Relaxed structures from a DFT study of cyclo[CH(SiCl)CHCHCHCH] adsorbed on Si-terminated IrSi(011) (axes b < a < c)

They can include metastable forms and reference structures, such as a clean host or a free molecule. Learned potentials proposed many of the starting structures, and made any amorphous part.

A slab (C5ClH5Ir48Si49), relaxed in rev-vdW-DF2 with the first 48 atoms held:
108
Lattice="13.176 0 0 -5.5698 11.9409 0 0 0 25" pbc="T T F"
Si 6.923 2.416 6
Si -0.296 2.818 6
Si 2.237 5.401 6
Si 8.194 5.803 6
Si -2.449 8.386 6
Si 3.507 8.788 6
Si 6.04 11.371 6
Si -1.179 11.774 6
Ir 0.398 0.6 6.788
Ir 4.62 2.107 6.788
Ir 8.888 3.585 6.788
Ir -0.066 5.092 6.788
Ir 4.201 6.571 6.788
Ir 8.423 8.078 6.788
Ir -0.485 9.556 6.788
Ir 3.737 11.063 6.788
Ir 6.696 0.194 7.05
Ir 10.963 1.672 7.05
Ir 2.009 3.179 7.05
Ir 6.277 4.657 7.05
Ir -2.677 6.164 7.05
Ir 1.59 7.643 7.05
Ir 5.812 9.15 7.05
Ir -3.096 10.628 7.05
Si 2.703 0.961 7.837
Si 8.66 1.364 7.837
Si 11.193 3.947 7.837
Si 3.973 4.349 7.837
Si 6.506 6.932 7.837
Si -0.713 7.334 7.837
Si 1.82 9.917 7.837
Si 7.777 10.319 7.837
Si 12.434 0.724 8.916
Si 5.215 1.126 8.916
Si 7.747 3.709 8.916
Si 0.528 4.111 8.916
Si 3.061 6.694 8.916
Si 9.018 7.096 8.916
Si -1.625 9.68 8.916
Si 4.331 10.082 8.916
Ir 10.131 0.415 9.704
Ir 1.222 1.894 9.704
Ir 5.444 3.401 9.704
Ir 9.712 4.879 9.704
Ir 0.758 6.386 9.704
Ir 5.025 7.864 9.704
Ir -3.929 9.371 9.704
Ir 0.339 10.849 9.704
Ir 7.526 1.507 9.91
Ir 2.835 4.476 9.927
Ir 7.095 5.947 9.916
Ir -1.854 7.48 9.899
Ir 2.425 8.944 9.949
Ir 6.639 10.459 9.912
Ir -2.265 11.921 9.903
Ir -1.371 3.006 9.967
Si 3.546 2.253 10.698
Si -1.171 5.297 10.681
Si 7.318 8.232 10.717
Si 0.137 8.61 10.731
Si 2.619 11.246 10.707
Si -4.554 11.587 10.716
Si 9.505 2.635 10.765
Si 4.767 5.642 10.823
Si 0.047 2.043 11.83
Si 6.113 2.489 11.868
Si 8.569 5.071 11.873
Si 1.413 5.48 11.866
Si 3.9 8.056 11.869
Si -3.234 8.403 11.87
Si -0.807 11.069 11.861
Si 5.221 11.433 11.88
Ir -2.515 6.167 12.524
Ir 6.805 0.279 12.556
Ir 10.938 1.79 12.647
Ir 2.079 3.233 12.601
Ir 6.258 4.815 12.611
Ir 5.951 9.203 12.558
Ir -3.087 10.74 12.556
Ir 1.625 7.763 12.662
Ir 3.264 10.258 12.732
Ir 4.149 1.328 12.792
Ir 8.34 2.85 12.813
Ir -0.553 4.193 12.805
Ir 8.005 7.268 12.767
Ir -1.005 8.773 12.767
Ir 7.479 11.773 12.774
Ir 3.665 5.859 13.113
Si 9.059 0.58 13.409
Si 1.853 0.961 13.384
Si 4.404 3.581 13.429
Si 5.72 7.008 13.39
Si 8.214 9.54 13.397
Si 0.91 10.022 13.357
Si 10.308 4.005 13.463
Si -0.336 6.543 13.598
Si 0.906 3.741 14.575
C 1.722 7.562 14.826
C 3.042 6.933 15.056
C 0.644 6.542 15.256
H 3.898 7.555 15.327
H 1.631 8.537 15.321
C 2.891 5.589 15.424
C 1.433 5.244 15.618
H 3.672 5.016 15.925
Cl 0.607 2.177 15.98
H 0.053 6.891 16.118
H 1.271 4.963 16.673

A slab (C5ClH5Ir48Si49), relaxed in rev-vdW-DF2 with the first 48 atoms held:
108
Lattice="13.176 0 0 -5.5698 11.9409 0 0 0 25" pbc="T T F"
Si 6.923 2.416 6
Si -0.296 2.818 6
Si 2.237 5.401 6
Si 8.194 5.803 6
Si -2.449 8.386 6
Si 3.507 8.788 6
Si 6.04 11.371 6
Si -1.179 11.774 6
Ir 0.398 0.6 6.788
Ir 4.62 2.107 6.788
Ir 8.888 3.585 6.788
Ir -0.066 5.092 6.788
Ir 4.201 6.571 6.788
Ir 8.423 8.078 6.788
Ir -0.485 9.556 6.788
Ir 3.737 11.063 6.788
Ir 6.696 0.194 7.05
Ir 10.963 1.672 7.05
Ir 2.009 3.179 7.05
Ir 6.277 4.657 7.05
Ir -2.677 6.164 7.05
Ir 1.59 7.643 7.05
Ir 5.812 9.15 7.05
Ir -3.096 10.628 7.05
Si 2.703 0.961 7.837
Si 8.66 1.364 7.837
Si 11.193 3.947 7.837
Si 3.973 4.349 7.837
Si 6.506 6.932 7.837
Si -0.713 7.334 7.837
Si 1.82 9.917 7.837
Si 7.777 10.319 7.837
Si 12.434 0.724 8.916
Si 5.215 1.126 8.916
Si 7.747 3.709 8.916
Si 0.528 4.111 8.916
Si 3.061 6.694 8.916
Si 9.018 7.096 8.916
Si -1.625 9.68 8.916
Si 4.331 10.082 8.916
Ir 10.131 0.415 9.704
Ir 1.222 1.894 9.704
Ir 5.444 3.401 9.704
Ir 9.712 4.879 9.704
Ir 0.758 6.386 9.704
Ir 5.025 7.864 9.704
Ir -3.929 9.371 9.704
Ir 0.339 10.849 9.704
Ir 7.519 1.499 9.915
Ir -1.369 2.981 9.916
Ir 2.839 4.495 9.908
Ir 7.109 5.976 9.932
Ir -1.845 7.474 9.901
Ir 2.429 8.942 9.914
Ir 6.64 10.454 9.916
Ir -2.258 11.934 9.901
Si 3.513 2.275 10.734
Si 9.505 2.65 10.716
Si -1.117 5.249 10.713
Si 0.15 8.603 10.735
Si 2.624 11.224 10.745
Si -4.559 11.613 10.724
Si 4.812 5.632 10.752
Si 7.318 8.228 10.758
Si -3.283 8.47 11.824
Si 0.09 2.114 11.868
Si 6.111 2.475 11.878
Si 8.541 5.096 11.865
Si 1.363 5.471 11.927
Si 3.893 8.075 11.893
Si -0.768 11.1 11.872
Si 5.237 11.401 11.876
Ir 10.935 1.802 12.523
Ir -2.587 6.246 12.459
Ir -3.092 10.813 12.543
Ir 6.846 0.258 12.612
Ir 2.15 3.251 12.556
Ir 6.273 4.826 12.603
Ir 1.564 7.789 12.616
Ir 6.002 9.172 12.567
Ir 8.344 2.851 12.74
Ir -1.048 8.839 12.735
Ir 4.185 1.327 12.798
Ir -0.559 4.244 12.803
Ir 3.651 5.846 12.806
Ir 3.312 10.259 12.786
Ir 7.472 11.823 12.789
Ir 8.034 7.297 13.124
Si 9.098 0.613 13.415
Si 1.846 1.051 13.408
Si 4.388 3.612 13.414
Si 8.212 9.629 13.417
Si 0.953 9.972 13.404
Si 10.281 4 13.545
Si 5.646 6.984 13.471
Si -0.382 6.639 13.584
Si 9.916 6.91 14.621
C -1.104 3.638 15.236
H 0.945 4.417 15.213
C -0.126 4.619 15.152
H -0.908 2.566 15.276
C 10.702 4.241 15.407
C -0.698 6.004 15.389
Cl -2.727 8.722 15.639
C -2.221 5.729 15.738
H 10.044 3.715 16.109
H -0.185 6.573 16.178
H -2.384 5.936 16.808
